Relaxed surfaces of AgAu11Cu10Pd2 (P-4m2)

Miller indices refer to the conventional cell with roughly a = 4.0 Å, c = 21.8 Å. A slab's termination, or an adsorbate's site, needn't be the most stable one. Unless it was free, the lattice is the bulk crystal's, which may come from another functional.

A (001) slab (1 Ag, 11 Au, 10 Cu and 2 Pd atoms), relaxed in r2SCAN with the first 12 atoms held:
24
Lattice="4.0215 0 0 0 4.0215 0 0 0 34.1805" pbc="T T F"
Au 2.011 0 12.851
Pd 0 2.011 12.85
Cu 0 0 14.575
Cu 2.011 2.011 14.575
Au 2.011 0 16.374
Au 0 2.011 16.356
Cu 0 0 18.161
Cu 2.011 2.011 18.161
Au 0 2.011 19.948
Au 2.011 0 19.966
Cu 0 0 21.747
Cu 2.011 2.011 21.748
Ag 0 0 7.143
Au 2.011 2.011 7.248
Au 2.011 0 9.338
Au 0 2.011 9.355
Cu 0 0 11.115
Cu 2.011 2.011 11.122
Pd 2.011 0 23.462
Au 0 2.011 23.471
Cu 0 0 25.21
Cu 2.011 2.011 25.209
Au 2.011 0 26.931
Au 0 2.011 26.958

A (001) slab (4 Ag, 44 Au, 40 Cu and 8 Pd atoms), relaxed in r2SCAN:
96
Lattice="5.6872 0 0 0 11.3744 0 0 0 36.3224" pbc="T T F"
Ag 5.686 0.043 7.318
Ag 2.845 2.801 7.318
Au 2.83 0.027 7.392
Au 0.014 2.817 7.392
Au 1.434 4.356 9.271
Au 4.262 4.35 9.256
Au 1.41 9.862 9.271
Au 4.269 9.868 9.256
Au 4.265 7.109 9.409
Au 1.422 1.422 9.53
Au 4.265 1.422 9.474
Au 1.422 7.109 9.487
Cu 2.871 2.965 11.126
Cu 5.661 2.963 11.135
Cu 2.872 5.615 11.13
Cu 5.662 5.616 11.132
Cu 2.869 8.602 11.132
Cu 5.659 8.603 11.13
Cu 2.869 11.255 11.135
Cu 5.659 11.253 11.126
Pd 1.422 1.422 12.735
Au 4.265 1.422 12.783
Pd 1.422 7.109 12.797
Au 4.265 7.109 12.828
Au 1.423 4.273 12.912
Au 1.421 9.945 12.912
Pd 4.266 4.271 12.96
Pd 4.264 9.947 12.96
Cu 0.022 0.093 14.571
Cu 2.82 0.093 14.572
Cu 0.023 2.751 14.572
Cu 2.822 2.75 14.571
Cu 0.019 5.764 14.593
Cu 2.825 5.765 14.591
Cu 0.018 8.453 14.591
Cu 2.824 8.454 14.593
Au 1.422 4.258 16.305
Au 4.265 4.256 16.26
Au 1.422 9.961 16.305
Au 4.266 9.962 16.26
Au 4.265 1.422 16.449
Au 4.265 7.109 16.449
Au 1.422 1.422 16.459
Au 1.422 7.109 16.453
Cu 2.844 2.934 18.165
Cu 5.686 2.934 18.166
Cu 0.001 5.597 18.157
Cu 2.843 5.597 18.156
Cu 0.001 8.621 18.156
Cu 2.843 8.621 18.157
Cu 2.844 11.284 18.166
Cu 5.686 11.284 18.165
Au 1.422 1.422 19.874
Au 4.265 1.422 19.869
Au 1.422 7.109 19.873
Au 4.265 7.109 19.863
Au 4.266 4.273 20.017
Au 4.265 9.945 20.017
Au 1.422 4.275 20.062
Au 1.422 9.943 20.062
Cu 2.862 0.078 21.731
Cu 5.668 0.077 21.729
Cu 2.863 2.767 21.729
Cu 5.669 2.766 21.731
Cu 2.867 5.78 21.75
Cu 5.665 5.78 21.751
Cu 2.865 8.438 21.751
Cu 5.664 8.438 21.75
Pd 1.423 4.26 23.362
Au 4.267 4.258 23.41
Pd 1.421 9.958 23.362
Au 4.264 9.96 23.41
Au 1.422 1.422 23.494
Pd 4.265 1.422 23.526
Au 1.422 7.109 23.539
Pd 4.265 7.109 23.588
Cu 0.028 2.916 25.193
Cu 2.818 2.915 25.19
Cu 0.028 5.566 25.197
Cu 2.818 5.567 25.188
Cu 0.026 8.651 25.188
Cu 2.816 8.652 25.197
Cu 0.025 11.303 25.19
Cu 2.815 11.302 25.193
Au 4.265 1.422 26.836
Au 1.422 7.109 26.848
Au 4.265 7.109 26.793
Au 1.422 1.422 26.913
Au 1.418 4.18 27.067
Au 4.277 4.175 27.051
Au 1.426 10.038 27.067
Au 4.254 10.043 27.051
Au 2.858 5.714 28.931
Au 5.673 8.504 28.931
Ag 0.002 5.73 29.004
Ag 2.842 8.488 29.004

A (001) slab (1 Ag, 11 Au, 10 Cu and 2 Pd atoms), relaxed in RPBE with the first 12 atoms held:
24
Lattice="4.0856 0 0 0 4.0856 0 0 0 34.8295" pbc="T T F"
Ag 0 0 5.879
Au 2.043 2.043 6.005
Au 2.043 0 8.146
Au 0 2.043 8.161
Cu 0 0 9.99
Cu 2.043 2.043 9.985
Au 2.043 0 11.772
Pd 0 2.043 11.772
Cu 0 0 13.557
Cu 2.043 2.043 13.555
Au 2.043 0 15.415
Au 0 2.043 15.397
Cu 0 0 17.261
Cu 2.043 2.043 17.261
Au 2.043 0 19.132
Au 0 2.043 19.112
Cu 0 0 20.967
Cu 2.043 2.043 20.967
Pd 2.043 0 22.742
Au 0 2.043 22.748
Cu 0 0 24.545
Cu 2.043 2.043 24.545
Au 2.043 0 26.33
Au 0 2.043 26.358

A (001) slab with O added as an adsorbate (4 Ag, 44 Au, 40 Cu, 1 O and 8 Pd atoms), relaxed in RPBE with the first 48 atoms held:
97
Lattice="8.1713 0 0 0 8.1713 0 0 0 34.8295" pbc="T T F"
Au 2.043 0 5.995
Au 6.128 0 5.995
Au 0 2.043 5.967
Au 4.086 2.043 5.967
Au 2.043 4.086 5.995
Au 6.128 4.086 5.995
Au 0 6.128 5.967
Au 4.086 6.128 5.967
Cu 0 0 7.78
Cu 4.086 0 7.78
Cu 2.043 2.043 7.78
Cu 6.128 2.043 7.78
Cu 0 4.086 7.78
Cu 4.086 4.086 7.78
Cu 2.043 6.128 7.78
Cu 6.128 6.128 7.78
Pd 2.043 0 9.58
Pd 6.128 0 9.58
Au 0 2.043 9.579
Au 4.086 2.043 9.579
Pd 2.043 4.086 9.58
Pd 6.128 4.086 9.58
Au 0 6.128 9.579
Au 4.086 6.128 9.579
Cu 0 0 11.364
Cu 4.086 0 11.364
Cu 2.043 2.043 11.362
Cu 6.128 2.043 11.362
Cu 0 4.086 11.364
Cu 4.086 4.086 11.364
Cu 2.043 6.128 11.362
Cu 6.128 6.128 11.362
Au 2.043 0 13.205
Au 6.128 0 13.205
Au 0 2.043 13.223
Au 4.086 2.043 13.223
Au 2.043 4.086 13.205
Au 6.128 4.086 13.205
Au 0 6.128 13.223
Au 4.086 6.128 13.223
Cu 0 0 15.068
Cu 4.086 0 15.068
Cu 2.043 2.043 15.068
Cu 6.128 2.043 15.068
Cu 0 4.086 15.068
Cu 4.086 4.086 15.068
Cu 2.043 6.128 15.068
Cu 6.128 6.128 15.068
Au 2.041 0.001 16.919
Au 6.13 0.001 16.919
Au 0 2.043 16.913
Au 2.041 4.085 16.919
Au 6.13 4.085 16.919
Au 4.086 6.128 16.916
Au 4.086 2.043 16.97
Au 0 6.128 16.973
Cu 0 0.043 18.78
Cu 2.003 2.043 18.779
Cu 6.168 2.043 18.779
Cu 0 4.043 18.78
Cu 4.086 4.119 18.773
Cu 2.08 6.128 18.774
Cu 6.091 6.128 18.774
Cu 4.086 8.138 18.773
Pd 4.086 2.043 20.492
Pd 0 6.128 20.479
Au 2.043 0.003 20.559
Au 6.128 0.003 20.559
Pd 0 2.043 20.639
Au 2.043 4.083 20.559
Au 6.128 4.083 20.559
Pd 4.086 6.128 20.616
Cu 2.155 2.043 22.349
Cu 6.016 2.043 22.349
Cu 0 4.184 22.334
Cu 1.983 6.128 22.343
Cu 6.188 6.128 22.343
Cu 0 8.073 22.334
Cu 4.086 0.07 22.355
Cu 4.086 4.016 22.355
Au 0 2.043 23.967
Au 4.086 6.128 24.069
Au 2.025 0.01 24.174
Au 6.146 0.01 24.174
Au 2.025 4.076 24.174
Au 6.146 4.076 24.174
Au 0 6.128 24.281
Au 4.086 2.043 24.354
Au 1.949 2.043 26.303
Au 6.223 2.043 26.303
Au 2.173 6.128 26.275
Au 5.998 6.128 26.275
Ag 4.086 0.067 26.462
Ag 4.086 4.019 26.462
Ag 0 4.27 26.571
Ag 0 7.987 26.571
O 0 2.043 27.386

A (001) slab with O added as an adsorbate (4 Ag, 44 Au, 40 Cu, 1 O and 8 Pd atoms), relaxed in RPBE with the first 48 atoms held:
97
Lattice="8.1713 0 0 0 8.1713 0 0 0 34.8295" pbc="T T F"
Au 2.043 0 5.995
Au 6.128 0 5.995
Au 0 2.043 5.967
Au 4.086 2.043 5.967
Au 2.043 4.086 5.995
Au 6.128 4.086 5.995
Au 0 6.128 5.967
Au 4.086 6.128 5.967
Cu 0 0 7.78
Cu 4.086 0 7.78
Cu 2.043 2.043 7.78
Cu 6.128 2.043 7.78
Cu 0 4.086 7.78
Cu 4.086 4.086 7.78
Cu 2.043 6.128 7.78
Cu 6.128 6.128 7.78
Pd 2.043 0 9.58
Pd 6.128 0 9.58
Au 0 2.043 9.579
Au 4.086 2.043 9.579
Pd 2.043 4.086 9.58
Pd 6.128 4.086 9.58
Au 0 6.128 9.579
Au 4.086 6.128 9.579
Cu 0 0 11.364
Cu 4.086 0 11.364
Cu 2.043 2.043 11.362
Cu 6.128 2.043 11.362
Cu 0 4.086 11.364
Cu 4.086 4.086 11.364
Cu 2.043 6.128 11.362
Cu 6.128 6.128 11.362
Au 2.043 0 13.205
Au 6.128 0 13.205
Au 0 2.043 13.223
Au 4.086 2.043 13.223
Au 2.043 4.086 13.205
Au 6.128 4.086 13.205
Au 0 6.128 13.223
Au 4.086 6.128 13.223
Cu 0 0 15.068
Cu 4.086 0 15.068
Cu 2.043 2.043 15.068
Cu 6.128 2.043 15.068
Cu 0 4.086 15.068
Cu 4.086 4.086 15.068
Cu 2.043 6.128 15.068
Cu 6.128 6.128 15.068
Au 6.128 0.001 16.924
Au 0.001 2.044 16.941
Au 4.085 2.044 16.941
Au 2.043 4.086 16.921
Au 6.128 4.087 16.918
Au 0.001 6.131 16.943
Au 4.085 6.131 16.943
Au 2.043 8.17 16.914
Cu 0.009 0.004 18.778
Cu 4.077 0.004 18.778
Cu 2.043 2.037 18.776
Cu 6.128 2.054 18.775
Cu 4.09 4.089 18.779
Cu 8.167 4.089 18.779
Cu 2.043 6.133 18.779
Cu 6.128 6.123 18.777
Au 6.128 0.004 20.545
Pd 0.001 2.044 20.554
Pd 4.085 2.044 20.554
Au 2.043 4.089 20.555
Au 6.128 4.089 20.577
Pd 0.001 6.131 20.555
Pd 4.085 6.131 20.555
Au 2.043 8.17 20.576
Cu 4.109 0.002 22.344
Cu 8.148 0.002 22.344
Cu 6.128 2.032 22.347
Cu 2.043 2.068 22.339
Cu 2.043 6.109 22.348
Cu 6.128 6.147 22.344
Cu 0.012 4.082 22.354
Cu 4.074 4.082 22.354
Au 2.043 0 24.139
Au 0.004 2.023 24.165
Au 4.082 2.023 24.165
Au 2.043 4.103 24.229
Au 6.128 4.085 24.166
Au 0.007 6.146 24.164
Au 4.078 6.146 24.164
Au 6.128 8.156 24.224
Au 6.128 1.931 26.304
Au 2.043 2.128 26.27
Au 2.043 5.933 26.329
Au 6.128 6.165 26.293
Ag 4.194 4.03 26.419
Ag 8.063 4.03 26.419
Ag 0.055 0.036 26.593
Ag 4.031 0.036 26.593
O 2.043 7.62 27.547

A (001) slab with O2H added as an adsorbate (4 Ag, 44 Au, 40 Cu, 1 H, 2 O and 8 Pd atoms), relaxed in RPBE with the first 48 atoms held:
99
Lattice="8.1713 0 0 0 8.1713 0 0 0 34.8295" pbc="T T F"
Au 2.043 0 5.995
Au 6.128 0 5.995
Au 0 2.043 5.967
Au 4.086 2.043 5.967
Au 2.043 4.086 5.995
Au 6.128 4.086 5.995
Au 0 6.128 5.967
Au 4.086 6.128 5.967
Cu 0 0 7.78
Cu 4.086 0 7.78
Cu 2.043 2.043 7.78
Cu 6.128 2.043 7.78
Cu 0 4.086 7.78
Cu 4.086 4.086 7.78
Cu 2.043 6.128 7.78
Cu 6.128 6.128 7.78
Pd 2.043 0 9.58
Pd 6.128 0 9.58
Au 0 2.043 9.579
Au 4.086 2.043 9.579
Pd 2.043 4.086 9.58
Pd 6.128 4.086 9.58
Au 0 6.128 9.579
Au 4.086 6.128 9.579
Cu 0 0 11.364
Cu 4.086 0 11.364
Cu 2.043 2.043 11.362
Cu 6.128 2.043 11.362
Cu 0 4.086 11.364
Cu 4.086 4.086 11.364
Cu 2.043 6.128 11.362
Cu 6.128 6.128 11.362
Au 2.043 0 13.205
Au 6.128 0 13.205
Au 0 2.043 13.223
Au 4.086 2.043 13.223
Au 2.043 4.086 13.205
Au 6.128 4.086 13.205
Au 0 6.128 13.223
Au 4.086 6.128 13.223
Cu 0 0 15.068
Cu 4.086 0 15.068
Cu 2.043 2.043 15.068
Cu 6.128 2.043 15.068
Cu 0 4.086 15.068
Cu 4.086 4.086 15.068
Cu 2.043 6.128 15.068
Cu 6.128 6.128 15.068
Au 2.041 -0.001 16.913
Au 6.127 -0.001 16.914
Au 4.084 2.042 16.936
Au 8.17 2.042 16.934
Au 2.041 4.084 16.915
Au 6.127 4.085 16.911
Au 4.084 6.128 16.934
Au 8.169 6.128 16.934
Cu 4.079 0 18.765
Cu 8.169 0 18.766
Cu 2.04 2.038 18.763
Cu 6.128 2.043 18.765
Cu 4.084 4.084 18.766
Cu 8.165 4.084 18.767
Cu 2.039 6.127 18.763
Cu 6.127 6.124 18.764
Pd -0.001 2.041 20.544
Pd 4.084 2.041 20.544
Au 2.039 4.081 20.541
Pd 4.081 6.128 20.535
Pd 8.168 6.128 20.54
Au 2.038 8.168 20.549
Au 6.121 8.169 20.54
Au 6.121 4.083 20.55
Cu 8.158 0.003 22.327
Cu 2.052 2.039 22.32
Cu 6.134 2.034 22.322
Cu 4.069 4.089 22.33
Cu 8.17 4.087 22.324
Cu 2.045 6.115 22.32
Cu 6.116 6.134 22.321
Cu 4.08 8.17 22.329
Au 0.025 2.042 24.132
Au 6.112 4.084 24.133
Au 8.168 6.131 24.118
Au 2.049 0.003 24.169
Au 6.105 0.006 24.165
Au 4.075 2.035 24.166
Au 2.047 4.064 24.181
Au 4.066 6.135 24.155
Au 6.215 2.061 26.233
Au 1.839 2.08 26.309
Au 2.062 6.121 26.267
Au 6.06 6.125 26.265
Ag 4.092 4.062 26.421
Ag 8.116 4.198 26.407
Ag 8.118 8.075 26.398
Ag 4.128 0.016 26.505
O 2.899 1.318 28.12
O 3.738 2.383 28.726
H 3.118 2.717 29.404

A (001) slab with O2H added as an adsorbate (4 Ag, 44 Au, 40 Cu, 1 H, 2 O and 8 Pd atoms), relaxed in RPBE with the first 48 atoms held:
99
Lattice="8.1713 0 0 0 8.1713 0 0 0 34.8295" pbc="T T F"
Au 2.043 0 5.995
Au 6.128 0 5.995
Au 0 2.043 5.967
Au 4.086 2.043 5.967
Au 2.043 4.086 5.995
Au 6.128 4.086 5.995
Au 0 6.128 5.967
Au 4.086 6.128 5.967
Cu 0 0 7.78
Cu 4.086 0 7.78
Cu 2.043 2.043 7.78
Cu 6.128 2.043 7.78
Cu 0 4.086 7.78
Cu 4.086 4.086 7.78
Cu 2.043 6.128 7.78
Cu 6.128 6.128 7.78
Pd 2.043 0 9.58
Pd 6.128 0 9.58
Au 0 2.043 9.579
Au 4.086 2.043 9.579
Pd 2.043 4.086 9.58
Pd 6.128 4.086 9.58
Au 0 6.128 9.579
Au 4.086 6.128 9.579
Cu 0 0 11.364
Cu 4.086 0 11.364
Cu 2.043 2.043 11.362
Cu 6.128 2.043 11.362
Cu 0 4.086 11.364
Cu 4.086 4.086 11.364
Cu 2.043 6.128 11.362
Cu 6.128 6.128 11.362
Au 2.043 0 13.205
Au 6.128 0 13.205
Au 0 2.043 13.223
Au 4.086 2.043 13.223
Au 2.043 4.086 13.205
Au 6.128 4.086 13.205
Au 0 6.128 13.223
Au 4.086 6.128 13.223
Cu 0 0 15.068
Cu 4.086 0 15.068
Cu 2.043 2.043 15.068
Cu 6.128 2.043 15.068
Cu 0 4.086 15.068
Cu 4.086 4.086 15.068
Cu 2.043 6.128 15.068
Cu 6.128 6.128 15.068
Au 2.042 -0.001 16.913
Au 6.128 0 16.914
Au 4.085 2.042 16.935
Au 8.17 2.042 16.936
Au 2.042 4.085 16.915
Au 6.128 4.085 16.912
Au 4.085 6.128 16.933
Au 8.17 6.128 16.935
Cu 0.002 0 18.766
Cu 2.039 2.039 18.764
Cu 6.124 2.043 18.765
Cu 4.087 4.085 18.767
Cu 8.169 4.083 18.765
Cu 2.042 6.128 18.764
Cu 6.124 6.124 18.764
Cu 4.083 8.17 18.767
Pd 4.078 2.041 20.543
Pd 8.164 2.041 20.545
Au 2.041 4.082 20.543
Au 6.129 4.083 20.549
Pd 4.083 6.128 20.542
Pd 8.168 6.127 20.535
Au 2.041 8.169 20.549
Au 6.129 8.17 20.541
Cu 4.092 0.004 22.328
Cu 2.026 2.042 22.319
Cu 6.11 2.037 22.324
Cu 0.009 4.089 22.33
Cu 4.082 4.086 22.326
Cu 2.034 6.116 22.322
Cu 6.135 6.133 22.322
Cu -0.001 8.167 22.329
Au 4.053 2.046 24.138
Au 6.14 4.084 24.141
Au 4.084 6.13 24.12
Au 2.031 0.006 24.163
Au 6.144 0.007 24.161
Au 0.002 2.04 24.162
Au 2.029 4.066 24.187
Au 0.013 6.131 24.157
Au 6.029 2.054 26.244
Au 2.257 2.055 26.307
Au 2.018 6.13 26.263
Au 6.205 6.134 26.27
Ag 8.157 4.06 26.437
Ag 4.137 4.203 26.409
Ag 4.142 8.062 26.409
Ag 8.145 0.038 26.483
O 1.152 1.451 28.138
O 0.427 2.646 28.649
H 7.762 2.234 28.942

A (001) slab with O2H added as an adsorbate (4 Ag, 44 Au, 40 Cu, 1 H, 2 O and 8 Pd atoms), relaxed in RPBE with the first 48 atoms held:
99
Lattice="8.1713 0 0 0 8.1713 0 0 0 34.8295" pbc="T T F"
Ag 0 0 5.879
Ag 4.086 0 5.879
Ag 0 4.086 5.879
Ag 4.086 4.086 5.879
Au 2.043 2.043 6.005
Au 6.128 2.043 6.005
Au 2.043 6.128 6.005
Au 6.128 6.128 6.005
Au 2.043 0 8.146
Au 6.128 0 8.146
Au 2.043 4.086 8.146
Au 6.128 4.086 8.146
Au 0 2.043 8.161
Au 4.086 2.043 8.161
Au 0 6.128 8.161
Au 4.086 6.128 8.161
Cu 0 0 9.99
Cu 4.086 0 9.99
Cu 2.043 2.043 9.985
Cu 6.128 2.043 9.985
Cu 0 4.086 9.99
Cu 4.086 4.086 9.99
Cu 2.043 6.128 9.985
Cu 6.128 6.128 9.985
Au 2.043 0 11.772
Au 6.128 0 11.772
Pd 0 2.043 11.772
Pd 4.086 2.043 11.772
Au 2.043 4.086 11.772
Au 6.128 4.086 11.772
Pd 0 6.128 11.772
Pd 4.086 6.128 11.772
Cu 0 0 13.557
Cu 4.086 0 13.557
Cu 2.043 2.043 13.555
Cu 6.128 2.043 13.555
Cu 0 4.086 13.557
Cu 4.086 4.086 13.557
Cu 2.043 6.128 13.555
Cu 6.128 6.128 13.555
Au 2.043 0 15.415
Au 6.128 0 15.415
Au 0 2.043 15.397
Au 4.086 2.043 15.397
Au 2.043 4.086 15.415
Au 6.128 4.086 15.415
Au 0 6.128 15.397
Au 4.086 6.128 15.397
Cu 0.014 0.005 17.261
Cu 2.037 2.029 17.263
Cu 6.134 2.056 17.262
Cu 4.099 4.09 17.261
Cu 8.159 4.08 17.26
Cu 2.047 6.142 17.264
Cu 6.123 6.115 17.263
Cu 4.071 8.166 17.263
Au 6.129 0 19.084
Au 4.087 2.044 19.086
Au 8.17 2.043 19.114
Au 2.042 4.084 19.084
Au 4.087 6.127 19.111
Au 8.169 6.127 19.086
Au 2.042 0 19.155
Au 6.13 4.083 19.158
Cu 4.121 0.017 20.951
Cu 6.111 2.003 20.959
Cu 2.059 2.073 20.953
Cu 0.039 4.102 20.957
Cu 4.052 4.072 20.954
Cu 2.024 6.092 20.951
Cu 6.14 6.163 20.954
Cu 8.139 8.155 20.954
Au 0.003 2.04 22.704
Pd 6.13 4.084 22.659
Au 4.079 6.132 22.7
Pd 2.048 8.163 22.661
Au 4.082 2.044 22.759
Pd 2.047 4.079 22.769
Au 8.166 6.132 22.757
Pd 6.131 8.166 22.773
Cu 0.097 0.018 24.527
Cu 2.027 1.941 24.531
Cu 6.144 2.081 24.497
Cu 4.132 4.146 24.526
Cu 8.136 4.072 24.497
Cu 6.063 6.082 24.528
Cu 2.082 6.19 24.54
Cu 4.015 8.126 24.547
Au 6.151 0.011 26.21
Au 2.035 4.064 26.212
Au 4.102 2.06 26.276
Au 8.151 2.066 26.335
Au 6.16 4.057 26.344
Au 8.156 6.113 26.272
Au 1.991 0.055 26.448
Au 4.162 6.06 26.433
O 2.902 6.979 28.168
O 3.723 7.749 29.12
H 3.11 7.762 29.881
